Relaxed surfaces of MnFe3N4 (I-42m)

Miller indices refer to the conventional cell with roughly a = 4.4 Å, c = 9.0 Å. A slab's termination, or an adsorbate's site, needn't be the most stable one. Unless it was free, the lattice is the bulk crystal's, which may come from another functional.

A (112) slab (15 Fe, 5 Mn and 20 N atoms, net moment 5.8 μB), relaxed in r2SCAN with the first 16 atoms held:
40
Lattice="5.4648 0 0 0 6.2217 0 0 0 25.1782" pbc="T T F"
Mn 0 0 10.365
Fe 2.732 1.555 10.365
Fe 0 3.111 10.365
Fe 2.732 4.666 10.365
N 0.01 0 12.29
N 2.787 1.535 12.295
N 0.034 3.111 12.255
N 2.787 4.687 12.295
Fe 3.694 0 12.923
Fe 0.962 1.555 12.923
Mn 3.694 3.111 12.923
Fe 0.962 4.666 12.923
N 3.728 0 14.813
N 3.704 3.111 14.847
N 1.016 1.576 14.852
N 1.016 4.645 14.852
N 3.546 0 7.32
N 0.947 1.657 7.372
N 3.431 3.111 7.415
N 0.947 4.565 7.372
Fe 1.837 0 7.82
Fe 4.535 1.53 7.79
Mn 1.781 3.111 7.83
Fe 4.535 4.691 7.79
N 1.785 0 9.734
N 1.777 3.111 9.678
N 4.565 1.554 9.753
N 4.565 4.667 9.753
Mn 1.92 0 15.546
Fe 4.642 1.55 15.49
Fe 1.919 3.111 15.482
Fe 4.642 4.672 15.49
N 1.95 3.111 17.433
N 4.751 1.553 17.482
N 4.751 4.669 17.482
N 1.971 0 17.567
Fe 0.176 0 17.832
Fe 2.932 1.57 17.767
Fe 2.932 4.652 17.767
Mn 0.155 3.111 18.057

A (111) slab (21 Fe, 7 Mn and 28 N atoms, net moment 8.7 μB), relaxed in r2SCAN with the first 24 atoms held:
56
Lattice="6.2217 0 0 -3.1108 9.5091 0 0 0 24.2275" pbc="T T F"
N 3.111 1.545 10.119
N 0 1.559 10.08
Fe 1.555 2.632 10.473
Fe 4.666 2.632 10.473
N -1.535 8.466 10.847
N 1.535 8.466 10.847
Mn 0 0 11.208
Fe 3.111 0 11.208
N 3.111 5.804 11.549
N 0 5.791 11.589
Fe -1.555 6.877 11.943
Fe 1.555 6.877 11.943
N 1.535 3.203 12.317
N 4.687 3.203 12.317
Fe 0 4.246 12.678
Mn 3.111 4.246 12.678
N 3.111 0.541 13.019
N 0 0.527 13.059
Fe 1.555 1.614 13.413
Fe 4.666 1.614 13.413
N -1.576 7.449 13.787
N 1.576 7.449 13.787
Mn 0 8.491 14.148
Fe 3.111 8.491 14.148
N 0 2.516 7.29
N 3.111 2.443 7.401
Fe 1.531 3.322 7.857
Fe 4.691 3.322 7.857
N 1.657 0.048 8.078
N 4.565 0.048 8.078
Fe 0 0.993 8.276
Mn 3.111 0.98 8.342
N 3.111 6.864 8.738
N 0 6.781 8.874
Fe -1.592 7.918 8.995
Fe 1.592 7.918 8.995
N 1.476 4.343 9.437
N 4.745 4.343 9.437
Fe 3.111 5.366 9.695
Mn 0 5.372 9.779
N 0 4.858 14.476
N 3.111 4.868 14.514
Fe -1.546 5.895 14.953
Fe 1.546 5.895 14.953
N 1.552 2.249 15.324
N 4.67 2.249 15.324
Fe 3.111 3.223 15.308
Mn 0 3.294 15.558
Fe 1.551 0.535 16.044
Fe 4.671 0.535 16.044
N 0 9.029 16.083
N 3.111 8.979 16.054
N -1.555 6.431 16.805
N 1.555 6.431 16.805
Fe 0 7.345 16.813
Mn 3.111 7.326 16.943

A (110) slab (12 Fe, 4 Mn and 16 N atoms, net moment 4.8 μB), relaxed in r2SCAN with the first 16 atoms held:
32
Lattice="5.4648 0 0 -1.9231 5.1152 0 0 0 25.1888" pbc="T T F"
Fe 2.732 0 10.272
N 2.678 1.929 10.293
Fe -0.962 2.558 10.272
N -1.016 4.487 10.251
Mn 0 0 11.827
N -0.01 1.924 11.827
Fe 1.771 2.558 11.827
N 1.737 4.447 11.827
Fe 2.732 0 13.383
N 2.678 1.929 13.362
Fe -0.962 2.558 13.383
N -1.016 4.487 13.403
Fe 0 0 14.938
N -0.034 1.89 14.938
Mn 1.771 2.558 14.938
N 1.761 4.482 14.938
N -0.944 4.437 7.248
N 2.696 1.917 7.292
Fe 2.613 0.073 7.531
Fe 4.393 2.643 7.531
Mn 1.881 2.481 8.718
Fe -1.89 5.092 8.663
N 0.13 1.905 8.754
N 1.804 4.323 8.754
N 2.749 1.881 16.488
N -0.979 4.461 16.477
Fe -0.887 2.518 16.556
Fe 0.873 5.059 16.556
Fe 1.679 2.621 17.745
Mn 5.443 0.015 17.921
N 0.117 1.81 18.053
N 1.888 4.369 18.053

A (102) slab (21 Fe, 7 Mn and 28 N atoms, net moment 5.2 μB), relaxed in r2SCAN:
56
Lattice="4.3994 0 0 0 12.5763 0 0 0 23.7587" pbc="T T F"
N 1.15 0.064 7.182
N 1.238 3.111 7.219
N 1.201 6.352 7.216
N 1.204 9.406 7.167
Fe 2.131 1.601 7.329
Mn 2.106 7.926 7.333
Fe 1.986 11.066 7.428
Fe 2.011 4.761 7.46
Mn 0.054 0.009 8.676
N 3.365 1.564 8.734
Fe 0.061 3.165 8.709
N 3.395 4.762 8.727
Fe 0.042 6.334 8.705
N 3.336 7.881 8.72
Fe 0.034 9.495 8.712
N 3.324 11.078 8.768
N 1.071 0.037 10.266
Fe 2.197 1.628 10.303
Mn 2.184 4.754 10.27
N 1.083 6.338 10.304
Fe 2.186 7.908 10.314
N 1.103 9.5 10.32
Fe 2.171 11.055 10.309
N 1.078 3.183 10.355
Fe 4.381 0.066 11.877
N 3.262 1.652 11.898
Fe 4.358 3.21 11.879
N 3.262 4.769 11.861
Fe 4.381 6.355 11.882
N 3.253 7.917 11.907
Mn 4.371 9.498 11.879
N 3.253 11.079 11.852
N 1.078 3.238 13.404
Fe 2.171 7.941 13.45
N 1.103 9.497 13.439
Fe 2.186 11.088 13.445
N 1.083 0.082 13.454
Mn 2.184 1.666 13.488
Fe 2.197 4.792 13.455
N 1.071 6.384 13.492
N 3.395 1.658 15.032
Fe 0.061 3.255 15.05
N 3.365 4.857 15.024
N 3.324 7.919 14.991
Fe 0.034 9.502 15.047
N 3.336 11.116 15.039
Fe 0.042 0.087 15.054
Mn 0.054 6.412 15.082
Fe 2.011 1.659 16.299
Fe 1.986 7.931 16.331
Fe 2.131 4.819 16.429
Mn 2.106 11.07 16.425
N 1.201 0.069 16.542
N 1.238 3.309 16.54
N 1.15 6.356 16.577
N 1.204 9.591 16.591
